Relaxed structures from a DFT study of ScHI2 adsorbed on Al/Sc-terminated Al3Sc(111)

They can include metastable forms and reference structures, such as a clean host or a free molecule. Learned potentials proposed many of the starting structures, and made any amorphous part.

A slab (Al48HI2Sc17), relaxed in rev-vdW-DF2 with the first 32 atoms held:
68
Lattice="11.5808 0 0 -5.7904 10.0292 0 0 0 22.5" pbc="T T F"
Sc 0 0 6
Al 2.895 0 6
Sc 5.79 0 6
Al 8.686 0 6
Al -1.448 2.507 6
Al 1.448 2.507 6
Al 4.343 2.507 6
Al 7.238 2.507 6
Sc -2.895 5.015 6
Al 0 5.015 6
Sc 2.895 5.015 6
Al 5.79 5.015 6
Al -4.343 7.522 6
Al -1.448 7.522 6
Al 1.448 7.522 6
Al 4.343 7.522 6
Al 1.448 0.836 8.364
Al 4.343 0.836 8.364
Al 7.238 0.836 8.364
Al 10.133 0.836 8.364
Sc 0 3.343 8.364
Al 2.895 3.343 8.364
Sc 5.79 3.343 8.364
Al 8.686 3.343 8.364
Al -1.448 5.85 8.364
Al 1.448 5.85 8.364
Al 4.343 5.85 8.364
Al 7.238 5.85 8.364
Sc -2.895 8.358 8.364
Al 0 8.358 8.364
Sc 2.895 8.358 8.364
Al 5.79 8.358 8.364
Sc 2.889 1.682 10.68
Sc 8.679 1.673 10.698
Al -2.918 6.674 10.743
Sc 5.795 6.68 10.692
Al -0.008 1.715 10.762
Al 5.781 1.689 10.82
Al -1.456 4.173 10.776
Al 1.447 4.174 10.78
Al 4.352 4.17 10.823
Al 7.215 4.163 10.82
Sc -0.01 6.708 10.761
Al 2.912 6.678 10.758
Al -4.318 9.18 10.756
Al -1.479 9.209 10.779
Al 1.46 9.212 10.758
Al 4.298 9.167 10.766
Sc 11.568 0.009 13.038
Al 0.001 4.832 13.039
Al 1.645 7.623 13.013
Al -1.633 7.62 13.056
Al 2.832 0.045 13.191
Al 1.439 2.464 13.216
Al 10.133 2.471 13.2
Al 5.784 4.978 13.233
Al -4.367 7.576 13.188
Al 4.399 7.553 13.199
Sc -0.014 9.951 13.178
Al 8.692 0.013 13.269
Al 4.35 2.505 13.258
Al 7.213 2.509 13.27
Sc 2.848 5.045 13.289
Sc -2.847 5.052 13.258
H -0.681 8.409 14.492
Sc 0.024 6.597 15.143
I -2.337 5.456 16.181
I 2.43 5.589 16.216

A slab (Al48HI2Sc17), relaxed in rev-vdW-DF2 with the first 32 atoms held:
68
Lattice="11.5808 0 0 -5.7904 10.0292 0 0 0 22.5" pbc="T T F"
Sc 0 0 6
Al 2.895 0 6
Sc 5.79 0 6
Al 8.686 0 6
Al -1.448 2.507 6
Al 1.448 2.507 6
Al 4.343 2.507 6
Al 7.238 2.507 6
Sc -2.895 5.015 6
Al 0 5.015 6
Sc 2.895 5.015 6
Al 5.79 5.015 6
Al -4.343 7.522 6
Al -1.448 7.522 6
Al 1.448 7.522 6
Al 4.343 7.522 6
Al 1.448 0.836 8.364
Al 4.343 0.836 8.364
Al 7.238 0.836 8.364
Al 10.133 0.836 8.364
Sc 0 3.343 8.364
Al 2.895 3.343 8.364
Sc 5.79 3.343 8.364
Al 8.686 3.343 8.364
Al -1.448 5.85 8.364
Al 1.448 5.85 8.364
Al 4.343 5.85 8.364
Al 7.238 5.85 8.364
Sc -2.895 8.358 8.364
Al 0 8.358 8.364
Sc 2.895 8.358 8.364
Al 5.79 8.358 8.364
Al -0.008 1.655 10.717
Sc 2.903 1.684 10.727
Sc 8.685 1.665 10.702
Sc -0.011 6.713 10.689
Sc 5.786 6.689 10.717
Al 5.801 1.707 10.759
Al -1.459 4.195 10.752
Al 1.425 4.186 10.755
Al 4.368 4.185 10.779
Al 7.208 4.175 10.814
Al -2.915 6.711 10.807
Al 2.895 6.706 10.798
Al -4.333 9.18 10.801
Al -1.486 9.183 10.771
Al 1.481 9.174 10.763
Al 4.331 9.169 10.791
Al -1.445 2.525 13.02
Al 1.46 2.471 13.018
Al -0.006 5.097 13.029
Sc 0.02 10.022 13.058
Sc 0.001 0.049 13.241
Al 4.456 2.502 13.159
Al 7.227 2.489 13.224
Sc 2.854 4.954 13.169
Al -1.47 7.582 13.187
Al -2.862 9.999 13.203
Al 2.87 9.977 13.188
Sc -2.856 5.002 13.279
Al 5.782 4.991 13.272
Al -4.336 7.539 13.262
Al 1.472 7.524 13.26
Al 4.33 7.515 13.272
H 1.982 3.457 14.503
Sc -0.013 3.321 15.266
I 0.133 0.664 16.197
I -2.122 4.928 16.23

A slab (Al48HI2Sc17), relaxed in rev-vdW-DF2 with the first 32 atoms held:
68
Lattice="11.5808 0 0 -5.7904 10.0292 0 0 0 22.5" pbc="T T F"
Sc 0 0 6
Al 2.895 0 6
Sc 5.79 0 6
Al 8.686 0 6
Al -1.448 2.507 6
Al 1.448 2.507 6
Al 4.343 2.507 6
Al 7.238 2.507 6
Sc -2.895 5.015 6
Al 0 5.015 6
Sc 2.895 5.015 6
Al 5.79 5.015 6
Al -4.343 7.522 6
Al -1.448 7.522 6
Al 1.448 7.522 6
Al 4.343 7.522 6
Al 1.448 0.836 8.364
Al 4.343 0.836 8.364
Al 7.238 0.836 8.364
Al 10.133 0.836 8.364
Sc 0 3.343 8.364
Al 2.895 3.343 8.364
Sc 5.79 3.343 8.364
Al 8.686 3.343 8.364
Al -1.448 5.85 8.364
Al 1.448 5.85 8.364
Al 4.343 5.85 8.364
Al 7.238 5.85 8.364
Sc -2.895 8.358 8.364
Al 0 8.358 8.364
Sc 2.895 8.358 8.364
Al 5.79 8.358 8.364
Sc 2.894 1.672 10.71
Sc 8.687 1.695 10.689
Sc -0.02 6.674 10.69
Al 2.892 6.69 10.749
Sc 5.785 6.689 10.705
Al 1.427 9.205 10.728
Al 4.338 9.194 10.748
Al 0.015 1.694 10.794
Al 5.779 1.696 10.832
Al -1.432 4.17 10.751
Al 1.436 4.155 10.794
Al 4.343 4.163 10.807
Al 7.187 4.163 10.778
Al -2.907 6.738 10.778
Al -4.329 9.201 10.807
Al -1.475 9.191 10.832
Al 8.666 0.024 12.956
Al 1.418 7.527 12.957
Sc 8.664 5.027 13.059
Al 4.326 7.532 13.093
Al 7.224 2.546 13.248
Al -1.443 2.584 13.159
Al -0.064 4.973 13.159
Al 5.785 4.986 13.21
Al -4.322 7.541 13.211
Al -1.488 7.515 13.247
Al 1.436 2.515 13.254
Al 4.348 2.524 13.282
Sc 2.869 5.069 13.264
Al -2.907 10.016 13.282
Sc 0.073 9.987 13.327
Sc 5.731 10.026 13.264
H 0.915 9.5 15.149
Sc 2.618 8.52 15.287
I 10.639 0.05 16.151
I 2.387 5.808 16.152

A slab (Al48HI2Sc17), relaxed in rev-vdW-DF2 with the first 32 atoms held:
68
Lattice="11.5808 0 0 -5.7904 10.0292 0 0 0 22.5" pbc="T T F"
Sc 0 0 6
Al 2.895 0 6
Sc 5.79 0 6
Al 8.686 0 6
Al -1.448 2.507 6
Al 1.448 2.507 6
Al 4.343 2.507 6
Al 7.238 2.507 6
Sc -2.895 5.015 6
Al 0 5.015 6
Sc 2.895 5.015 6
Al 5.79 5.015 6
Al -4.343 7.522 6
Al -1.448 7.522 6
Al 1.448 7.522 6
Al 4.343 7.522 6
Al 1.448 0.836 8.364
Al 4.343 0.836 8.364
Al 7.238 0.836 8.364
Al 10.133 0.836 8.364
Sc 0 3.343 8.364
Al 2.895 3.343 8.364
Sc 5.79 3.343 8.364
Al 8.686 3.343 8.364
Al -1.448 5.85 8.364
Al 1.448 5.85 8.364
Al 4.343 5.85 8.364
Al 7.238 5.85 8.364
Sc -2.895 8.358 8.364
Al 0 8.358 8.364
Sc 2.895 8.358 8.364
Al 5.79 8.358 8.364
Sc 2.889 1.688 10.713
Sc 8.688 1.659 10.688
Al 4.314 4.16 10.71
Sc 0.004 6.684 10.703
Sc 5.792 6.672 10.71
Al -4.353 9.226 10.747
Al -0.011 1.694 10.83
Al 5.789 1.709 10.762
Al -1.463 4.176 10.83
Al 1.391 4.162 10.785
Al 7.231 4.158 10.817
Al -2.877 6.676 10.754
Al 2.887 6.71 10.768
Al -1.49 9.175 10.766
Al 1.481 9.17 10.76
Al 4.332 9.189 10.792
Al -4.181 7.675 12.94
Sc 0.008 10.024 13.04
Al 5.663 4.894 13.066
Sc 2.872 5.003 13.076
Al 4.258 7.5 13.145
Al 2.945 0.03 13.227
Al 7.245 2.432 13.2
Al -0.013 4.989 13.247
Al -1.4 7.574 13.195
Al 2.86 9.995 13.197
Al -1.455 2.54 13.253
Al 1.416 2.517 13.269
Al 4.35 2.506 13.256
Sc 8.589 5.078 13.326
Al 1.447 7.529 13.265
Sc 5.786 9.986 13.277
H 6.764 5.068 14.353
Sc 6.244 6.837 15.253
I -2.894 5.853 16.3
I 5.774 9.424 16.252
